Relaxed structures from a DFT study of one added water molecule (whole or as two hydroxyls) in amorphous Ga-Zn oxide (Ga:Zn = 1:1)

They can include metastable forms and reference structures, such as a clean host or a free molecule. Learned potentials proposed many of the starting structures, and made any amorphous part.

A periodic cell (Ga36H2O91Zn36), relaxed in r2SCAN:
165
Lattice="12.613 0 0 0 12.613 0 0 0 12.613" pbc="T T T"
O 4.529 8.754 0.026
O 11.942 10.694 0.036
O 10.417 0.67 0.138
O 2.521 10.471 0.179
Zn 6.141 6.99 0.361
O 12.609 7.512 0.462
O 8.661 10.96 0.674
O 6.258 1.256 0.846
Zn 6.719 3.151 0.881
O 6.998 8.673 1.014
O 0.831 3.207 1.056
O 8.521 3.523 1.103
Zn 9.058 5.314 1.102
O 3.809 0.114 1.244
O 11.106 5.185 1.202
Zn 9.426 1.894 1.338
Zn 3.92 2.124 1.284
Zn 8.959 8.778 1.307
Zn 0.202 1.41 1.46
Ga 3.424 9.295 1.461
Ga 4.386 5.334 1.674
Ga 11.922 11.11 1.841
O 0.748 12.272 1.862
O 5.154 3.64 1.957
Ga 5.54 12.552 1.999
O 5.773 6.427 2.225
Ga 0.419 7.942 2.186
O 11.196 2.149 2.277
O 2.74 5.321 2.34
O 8.756 6.797 2.338
O 2.245 8.229 2.414
Ga 8.759 11.564 2.438
Ga 1.858 3.778 2.482
Ga 11.479 3.931 2.489
Zn 2.486 12.164 2.546
O 8.626 0.816 2.787
Zn 6.595 9.561 2.833
O 12.318 9.557 2.785
O 4.61 9.691 2.822
O 6.807 11.504 2.788
O 2.707 2.178 2.855
O 10.627 11.839 2.88
O 8.804 9.713 3.025
Ga 7.178 6.763 3.397
Zn 10.359 6.416 3.491
O 12.288 6.821 3.464
O 5.138 0.89 3.625
O 0.404 4.123 3.559
Zn 10.518 0.997 3.744
Zn 5.833 3.871 3.767
O 10.245 4.446 3.819
Zn 7.129 0.896 4.036
O 2.901 11.316 4.167
Zn 2.487 7.733 4.287
Ga 3.727 1.824 4.402
O 6.958 8.337 4.384
O 6.967 5.333 4.526
Ga 0.506 5.642 4.64
Ga 12.292 9.92 4.633
Ga 4.235 10.169 4.589
O 7.071 2.714 4.734
Ga 8.924 8.999 4.734
Zn 8.6 3.861 4.771
H 0.6 1.888 4.982
O 9.503 7.248 4.993
O 12.247 1.835 5.099
O 4.375 3.458 5.072
O 2.185 6.055 5.136
O 10.597 9.797 5.243
O 0.156 11.558 5.249
O 9.75 2.012 5.28
O 0.878 8.71 5.335
O 2.429 1.281 5.55
Zn 11.13 3.442 5.462
O 3.566 8.714 5.642
Zn 1.954 12.059 5.666
O 7.583 0.015 5.757
O 5.541 10.605 5.775
Zn 3.226 4.736 6.049
O 12.164 4.963 6.055
Zn 11.896 0.299 6.246
Zn 5.915 2.703 6.318
Zn 6.393 5.684 6.349
Zn 6.586 8.949 6.405
O 8.351 9.756 6.394
Ga 8.921 0.976 6.529
O 9.262 4.596 6.543
Ga 9.249 6.434 6.598
Ga 6.07 12.118 6.648
Ga 1.988 9.248 6.654
Ga 9.96 10.527 6.808
O 5.105 1.095 6.897
O 10.213 12.334 7.039
O 7.576 7.023 7.107
O 4.537 5.813 7.195
O 2.218 10.935 7.297
Zn 2.409 1.775 7.414
O 2.31 3.686 7.399
O 6.503 4.086 7.51
Zn 4.078 7.657 7.546
O 0.451 0.981 7.75
O 10.73 6.812 7.735
Ga 11.908 5.382 7.79
O 8.462 1.781 8.096
Zn 8.386 3.732 8.07
O 2.267 8.211 8.144
O 5.632 8.643 8.149
O 10.96 9.902 8.208
H 0.571 0.287 8.419
O 5.984 11.935 8.52
O 11.249 3.897 8.669
Ga 5.088 4.717 8.699
O 3.067 0.557 8.79
Ga 4.89 0.891 8.808
O 0.785 5.835 8.796
Ga 10.703 8.232 8.917
Zn 12.287 2.285 8.995
Ga 1.969 4.37 9.036
Zn 7.077 7.473 8.97
Ga 2.43 11.466 9.063
O 4.757 2.855 9.164
Zn 5.552 10.23 9.303
Zn 9.153 0.786 9.527
Ga 1.157 7.538 9.463
O 8.997 7.917 9.629
Zn 11.587 11.234 9.582
O 6.247 5.818 9.71
O 11.11 0.826 9.799
O 3.466 5.077 9.857
O 1.241 2.981 9.984
O 8.738 4.222 9.974
O 12.188 8.31 10.046
O 0.851 11.393 10.033
O 3.735 10.691 10.19
Ga 10.539 4.249 10.374
O 9.864 11.052 10.465
O 6.786 9.441 10.669
O 4.999 0.839 10.834
Zn 8.722 9.537 10.759
Ga 7.229 4.803 10.892
O 2.32 7.552 10.887
Ga 4.62 2.732 10.987
O 8.146 0.422 11.127
O 10.988 5.89 11.085
Zn 9.348 6.9 11.338
Zn 3.126 9.2 11.286
Ga 11.534 1.394 11.511
O 11.446 3.2 11.531
Ga 2.964 5.911 11.474
O 6.203 3.466 11.603
Ga 6.509 0.404 11.842
Ga 1.367 3.06 11.859
O 1.305 5.084 11.857
O 0.667 1.09 12.041
Zn 11.729 8.892 11.971
Zn 3.88 11.835 12.019
Ga 9.449 11.928 12.016
Zn 0.945 11.659 12.072
O 3.26 2.86 12.189
O 7.793 6.028 12.18
O 9.802 8.543 12.227
Ga 6.165 9.692 12.372
Ga 12.267 5.768 12.471
O 4.445 5.903 12.527
O 5.757 11.446 12.563

A periodic cell (Ga36H2O91Zn36), relaxed in HSE06:
165
Lattice="12.613 0 0 0 12.613 0 0 0 12.613" pbc="T T T"
O 4.514 8.762 0.027
O 10.399 0.68 0.125
O 11.953 10.68 0.058
O 2.52 10.48 0.194
Zn 6.159 6.97 0.369
O 12.603 7.506 0.473
O 8.658 10.963 0.669
O 6.272 1.244 0.832
Zn 6.712 3.142 0.865
O 0.842 3.199 1.05
O 6.982 8.671 1.005
O 8.507 3.52 1.135
Zn 9.059 5.303 1.108
O 11.109 5.174 1.199
O 3.827 0.116 1.251
Zn 9.417 1.892 1.346
Zn 3.917 2.128 1.289
Zn 8.94 8.773 1.306
Zn 0.195 1.41 1.456
Ga 3.422 9.287 1.468
Ga 4.39 5.329 1.666
Ga 11.931 11.107 1.855
O 0.74 12.28 1.887
O 5.159 3.642 1.955
Ga 5.549 12.573 2.008
O 5.778 6.412 2.226
Ga 0.417 7.943 2.191
O 11.191 2.154 2.273
O 2.746 5.312 2.322
O 8.751 6.79 2.343
O 2.238 8.23 2.416
Ga 8.754 11.558 2.43
Ga 1.854 3.783 2.476
Ga 11.475 3.93 2.489
Zn 2.487 12.163 2.535
O 8.621 0.802 2.79
Zn 6.588 9.562 2.827
O 12.329 9.558 2.798
O 4.601 9.673 2.831
O 6.798 11.502 2.776
O 2.712 2.195 2.858
O 10.621 11.834 2.869
O 8.799 9.715 3.023
Ga 7.176 6.759 3.4
O 0.401 4.127 3.548
Zn 10.355 6.412 3.501
O 12.287 6.819 3.464
O 5.145 0.915 3.621
Zn 10.508 0.994 3.731
Zn 5.834 3.871 3.773
O 10.252 4.444 3.822
Zn 7.136 0.903 4.051
O 2.92 11.326 4.159
Zn 2.484 7.735 4.296
Ga 3.726 1.833 4.401
O 6.96 8.335 4.374
O 6.963 5.337 4.53
Ga 0.503 5.64 4.634
Ga 12.298 9.91 4.644
Ga 4.236 10.169 4.59
O 7.076 2.721 4.741
Ga 8.923 8.999 4.724
Zn 8.605 3.866 4.788
H 0.607 1.872 4.981
O 9.503 7.255 4.996
O 12.259 1.821 5.094
O 4.374 3.459 5.075
O 2.185 6.041 5.114
O 10.601 9.788 5.237
O 9.76 2.008 5.281
O 0.881 8.707 5.349
O 0.165 11.539 5.271
Zn 11.153 3.432 5.442
O 2.437 1.276 5.547
O 3.563 8.723 5.643
Zn 1.967 12.049 5.658
O 7.577 0.027 5.774
O 5.538 10.618 5.772
Zn 3.226 4.741 6.057
O 12.172 4.961 6.052
Zn 11.912 0.294 6.253
Zn 5.911 2.707 6.318
Zn 6.403 5.683 6.36
Zn 6.591 8.967 6.4
O 8.356 9.764 6.374
Ga 8.931 0.974 6.526
O 9.258 4.611 6.549
Ga 9.252 6.444 6.597
Ga 1.992 9.248 6.66
Ga 6.064 12.124 6.654
Ga 9.964 10.524 6.792
O 5.109 1.099 6.907
O 10.216 12.326 7.017
O 7.584 7.028 7.107
O 4.54 5.814 7.203
O 2.226 10.929 7.301
Zn 2.403 1.781 7.407
O 2.313 3.692 7.411
O 6.499 4.085 7.517
Zn 4.077 7.657 7.556
O 10.737 6.818 7.728
O 0.448 0.992 7.762
Ga 11.91 5.387 7.782
O 8.481 1.787 8.085
Zn 8.384 3.735 8.069
O 2.261 8.203 8.14
O 5.633 8.647 8.14
O 10.944 9.903 8.202
H 0.577 0.305 8.43
O 5.97 11.935 8.519
O 11.257 3.912 8.669
Ga 5.088 4.719 8.702
O 3.065 0.557 8.786
Ga 4.882 0.891 8.809
O 0.784 5.835 8.792
Ga 10.706 8.235 8.909
Zn 12.284 2.294 9.011
Ga 1.969 4.375 9.043
Zn 7.074 7.476 8.963
Ga 2.428 11.471 9.061
O 4.752 2.863 9.167
Zn 5.545 10.229 9.306
Zn 9.144 0.816 9.538
Ga 1.154 7.534 9.46
O 9.006 7.918 9.623
Zn 11.576 11.24 9.567
O 6.252 5.814 9.707
O 11.1 0.835 9.806
O 3.462 5.085 9.86
O 1.24 2.993 9.994
O 8.743 4.223 9.975
O 12.188 8.31 10.035
O 0.846 11.401 10.021
O 3.72 10.686 10.188
Ga 10.544 4.259 10.368
O 9.879 11.035 10.488
O 6.782 9.432 10.668
O 5.011 0.847 10.823
Zn 8.721 9.53 10.761
Ga 7.235 4.803 10.885
O 2.314 7.552 10.882
Ga 4.628 2.729 10.985
O 8.139 0.405 11.117
O 10.992 5.887 11.094
Zn 9.354 6.902 11.326
Zn 3.111 9.205 11.297
Ga 11.525 1.4 11.514
O 11.439 3.199 11.515
Ga 2.962 5.917 11.474
O 6.204 3.474 11.594
Ga 6.506 0.389 11.833
Ga 1.378 3.061 11.861
O 1.309 5.087 11.868
O 0.652 1.086 12.042
Zn 11.717 8.884 11.979
Zn 3.884 11.82 12.034
Ga 9.446 11.928 12.015
Zn 0.923 11.653 12.058
O 3.266 2.849 12.182
O 7.806 6.017 12.173
O 9.794 8.535 12.232
Ga 6.151 9.682 12.363
Ga 12.269 5.766 12.476
O 4.441 5.91 12.527
O 5.757 11.436 12.536

A periodic cell (Ga36H2O91Zn36), relaxed in r2SCAN:
165
Lattice="12.613 0 0 0 12.613 0 0 0 12.613" pbc="T T T"
O 4.595 8.707 0.01
O 10.361 0.651 0.112
O 2.601 10.424 0.196
Zn 6.098 7.012 0.351
O 0.022 7.477 0.496
O 8.681 10.938 0.645
O 6.359 1.234 0.793
Zn 6.711 3.154 0.823
O 7.026 8.672 1.029
O 0.857 3.178 1.112
Zn 9.061 5.31 1.088
O 3.855 0.112 1.241
Zn 9.392 1.901 1.28
Zn 3.931 2.122 1.273
O 8.472 3.543 1.268
O 11.11 5.204 1.263
Zn 8.984 8.782 1.285
Ga 3.481 9.247 1.452
Zn 0.259 1.368 1.606
Ga 4.392 5.325 1.713
O 0.827 12.141 1.676
Ga 11.952 11.022 1.772
Ga 5.606 12.552 1.942
O 5.189 3.64 1.955
O 11.142 2.168 2.179
O 5.746 6.471 2.232
Ga 0.467 7.901 2.216
O 2.755 5.323 2.407
O 8.774 6.781 2.354
O 2.291 8.21 2.437
Ga 8.816 11.543 2.409
Ga 1.884 3.769 2.521
Ga 11.506 3.903 2.502
Zn 2.527 12.07 2.501
O 8.711 0.795 2.82
O 12.345 9.52 2.804
Zn 6.624 9.58 2.838
O 4.636 9.72 2.82
O 6.865 11.512 2.763
O 10.698 11.793 2.82
O 2.809 2.217 2.871
O 8.85 9.699 3.023
Ga 7.17 6.788 3.362
Zn 10.409 6.426 3.455
O 12.343 6.768 3.498
O 5.239 0.92 3.583
Zn 10.578 0.968 3.637
O 0.412 4.039 3.615
Zn 5.902 3.782 3.747
O 0.291 1.159 3.883
O 10.281 4.428 3.865
Zn 7.185 0.873 4.017
H 0.273 0.207 4.219
O 2.859 11.302 4.188
Zn 2.488 7.71 4.316
H 0.999 1.561 4.438
Ga 3.822 1.807 4.406
O 6.994 8.339 4.385
O 6.956 5.346 4.496
Zn 8.539 4.094 4.617
Ga 12.296 9.957 4.638
Ga 4.226 10.176 4.586
Ga 0.521 5.561 4.684
Ga 8.963 8.987 4.737
O 7.254 2.704 4.758
O 9.579 7.24 5.001
O 4.481 3.442 5.081
O 2.186 6.039 5.184
O 0.118 11.654 5.23
O 0.886 8.761 5.343
O 10.605 9.851 5.266
O 2.498 1.255 5.498
O 10.403 1.668 5.484
O 7.688 0.004 5.727
Zn 10.899 3.543 5.653
O 3.58 8.72 5.651
O 5.581 10.625 5.722
Zn 1.988 12.056 5.761
Zn 3.292 4.723 6.037
O 12.208 4.86 6.114
Zn 6.022 2.699 6.321
Zn 11.815 0.269 6.43
Zn 6.417 5.686 6.352
Zn 6.583 8.955 6.377
O 8.37 9.69 6.418
Ga 9.031 0.924 6.527
O 9.29 4.553 6.497
Ga 9.317 6.422 6.607
Ga 6.149 12.113 6.621
Ga 2 9.229 6.682
O 5.189 1.086 6.829
Ga 9.967 10.432 6.901
O 7.64 6.971 7.109
O 4.583 5.815 7.191
O 2.169 10.915 7.331
O 10.136 12.216 7.293
O 0.362 1.296 7.427
Zn 2.234 1.787 7.354
O 2.452 3.695 7.426
O 6.556 4.092 7.512
Zn 4.111 7.649 7.556
O 10.789 6.751 7.748
Ga 11.968 5.317 7.855
O 8.566 1.783 8.053
Zn 8.416 3.713 8.096
O 2.299 8.168 8.144
O 5.671 8.643 8.125
O 11.06 9.82 8.229
O 5.995 11.933 8.485
O 3.052 0.575 8.71
Ga 4.869 0.889 8.734
O 11.255 3.853 8.706
Ga 5.104 4.696 8.689
O 0.847 5.789 8.824
Zn 7.109 7.465 8.95
Ga 10.763 8.165 8.946
Zn 12.344 2.16 8.952
O 4.812 2.83 9.136
Ga 2.012 4.304 9.061
Ga 2.374 11.528 9.085
Zn 5.557 10.237 9.295
Zn 9.245 0.603 9.407
Ga 1.214 7.494 9.482
O 9.033 7.881 9.616
Zn 11.658 11.259 9.591
O 6.243 5.83 9.696
O 11.175 0.771 9.838
O 3.506 5.008 9.902
O 1.224 2.962 10.015
O 8.746 4.261 9.972
O 12.236 8.216 10.077
O 0.897 11.287 10.145
O 3.744 10.702 10.166
Ga 10.552 4.211 10.393
O 9.873 11.044 10.4
O 6.817 9.439 10.65
Zn 8.761 9.512 10.724
O 4.981 0.816 10.807
Ga 7.221 4.816 10.877
O 2.384 7.522 10.894
O 8.139 0.368 11.012
Ga 4.618 2.714 10.955
O 10.991 5.858 11.12
Zn 9.347 6.867 11.338
Zn 3.168 9.197 11.267
Ga 11.54 1.392 11.547
Ga 2.971 5.865 11.498
O 11.382 3.192 11.622
O 6.208 3.456 11.565
Ga 6.523 0.392 11.767
Ga 1.369 3.009 11.895
O 1.312 5.051 11.899
Zn 11.763 8.828 11.96
Zn 3.905 11.823 11.995
Ga 9.428 11.913 11.956
O 0.671 1.112 12.079
Zn 0.972 11.652 12.134
O 3.277 2.839 12.183
O 7.78 6.018 12.192
O 9.819 8.515 12.21
Ga 6.219 9.691 12.363
Ga 12.272 5.736 12.499
O 5.786 11.441 12.549
O 4.442 5.864 12.56
O 11.932 10.632 12.596

A periodic cell (Ga36H2O91Zn36), relaxed in HSE06:
165
Lattice="12.613 0 0 0 12.613 0 0 0 12.613" pbc="T T T"
O 4.588 8.711 0.012
O 11.937 10.613 0.001
O 10.361 0.654 0.106
O 2.603 10.425 0.216
Zn 6.112 6.999 0.354
O 0.017 7.464 0.507
O 8.684 10.941 0.646
O 6.345 1.231 0.788
Zn 6.71 3.149 0.816
O 7.015 8.674 1.021
O 0.87 3.171 1.105
Zn 9.063 5.297 1.094
O 3.865 0.106 1.252
Zn 9.397 1.897 1.29
Zn 3.933 2.121 1.275
O 8.47 3.533 1.26
O 11.114 5.189 1.266
Zn 8.968 8.786 1.28
Ga 3.483 9.233 1.459
Zn 0.261 1.371 1.608
Ga 4.396 5.324 1.701
O 0.818 12.143 1.681
Ga 11.954 11.018 1.782
O 5.195 3.647 1.952
Ga 5.607 12.567 1.956
O 11.146 2.167 2.192
O 5.752 6.461 2.23
Ga 0.466 7.901 2.218
O 2.761 5.319 2.387
O 8.768 6.771 2.358
O 2.285 8.209 2.439
Ga 8.81 11.538 2.406
Ga 1.882 3.778 2.512
Ga 11.5 3.901 2.511
Zn 2.523 12.045 2.485
O 8.706 0.783 2.82
O 12.356 9.521 2.81
Zn 6.619 9.581 2.833
O 4.63 9.7 2.829
O 6.857 11.512 2.754
O 10.691 11.786 2.813
O 2.816 2.239 2.87
O 8.846 9.7 3.023
Ga 7.168 6.787 3.362
Zn 10.405 6.42 3.464
O 12.341 6.773 3.5
O 5.24 0.935 3.584
Zn 10.567 0.958 3.634
O 0.412 4.052 3.601
Zn 5.89 3.79 3.752
O 0.315 1.166 3.895
O 10.275 4.423 3.866
Zn 7.191 0.88 4.029
H 0.281 0.217 4.208
O 2.873 11.298 4.18
Zn 2.484 7.716 4.327
H 1.041 1.537 4.444
Ga 3.817 1.815 4.4
O 6.996 8.338 4.377
O 6.948 5.354 4.499
Zn 8.527 4.107 4.632
Ga 12.303 9.952 4.641
Ga 4.229 10.173 4.588
Ga 0.52 5.564 4.678
Ga 8.964 8.983 4.729
O 7.245 2.713 4.753
O 9.574 7.239 5.002
O 4.473 3.442 5.083
O 2.186 6.028 5.164
O 0.121 11.649 5.218
O 10.616 9.827 5.262
O 0.893 8.767 5.355
O 2.503 1.248 5.491
O 10.399 1.668 5.478
Zn 10.898 3.549 5.65
O 7.679 0.021 5.745
O 3.579 8.727 5.656
O 5.576 10.639 5.722
Zn 1.992 12.044 5.747
Zn 3.288 4.727 6.049
O 12.211 4.867 6.109
Zn 6.013 2.701 6.315
Zn 11.827 0.281 6.41
Zn 6.421 5.685 6.363
Zn 6.589 8.98 6.374
O 8.38 9.695 6.399
Ga 9.046 0.909 6.533
O 9.292 4.559 6.497
Ga 9.322 6.425 6.607
Ga 6.141 12.123 6.628
Ga 2.006 9.231 6.69
O 5.189 1.09 6.843
Ga 9.978 10.425 6.884
O 7.651 6.966 7.111
O 4.585 5.814 7.2
Zn 2.227 1.79 7.345
O 2.167 10.915 7.334
O 10.156 12.203 7.26
O 0.358 1.301 7.431
O 2.448 3.699 7.436
O 6.552 4.088 7.514
Zn 4.111 7.648 7.565
O 10.794 6.753 7.743
Ga 11.975 5.323 7.848
O 8.585 1.784 8.045
Zn 8.411 3.712 8.093
O 2.295 8.164 8.143
O 5.676 8.645 8.117
O 11.044 9.818 8.229
O 5.982 11.934 8.485
O 3.05 0.574 8.708
Ga 4.861 0.891 8.737
O 11.264 3.869 8.706
Ga 5.104 4.695 8.693
O 0.85 5.79 8.819
Zn 7.109 7.462 8.942
Ga 10.766 8.164 8.94
Zn 12.341 2.165 8.954
O 4.808 2.837 9.141
Ga 2.013 4.306 9.068
Ga 2.368 11.533 9.085
Zn 5.552 10.237 9.296
Zn 9.23 0.655 9.442
Ga 1.213 7.489 9.48
O 9.04 7.882 9.612
Zn 11.643 11.272 9.578
O 6.251 5.821 9.694
O 11.162 0.785 9.845
O 3.501 5.017 9.901
O 1.22 2.971 10.022
O 8.751 4.257 9.97
O 12.235 8.211 10.067
O 0.888 11.3 10.137
O 3.73 10.699 10.168
Ga 10.557 4.219 10.387
O 9.874 11.042 10.418
O 6.814 9.439 10.652
Zn 8.761 9.51 10.723
O 4.994 0.822 10.799
Ga 7.23 4.813 10.871
O 2.378 7.522 10.891
O 8.137 0.37 11.031
Ga 4.629 2.71 10.956
O 10.993 5.853 11.131
Zn 9.352 6.87 11.328
Zn 3.156 9.198 11.28
Ga 2.968 5.869 11.496
Ga 11.538 1.401 11.55
O 11.368 3.192 11.613
O 6.212 3.462 11.56
Ga 6.517 0.385 11.77
Ga 1.382 3.003 11.895
O 1.316 5.05 11.906
Zn 11.757 8.812 11.965
Zn 3.911 11.806 12.01
Ga 9.432 11.914 11.963
O 0.664 1.113 12.078
Zn 0.947 11.649 12.129
O 3.286 2.827 12.176
O 7.792 6.009 12.184
O 9.813 8.511 12.21
Ga 6.208 9.685 12.356
Ga 12.274 5.726 12.505
O 5.788 11.435 12.534
O 4.438 5.872 12.556
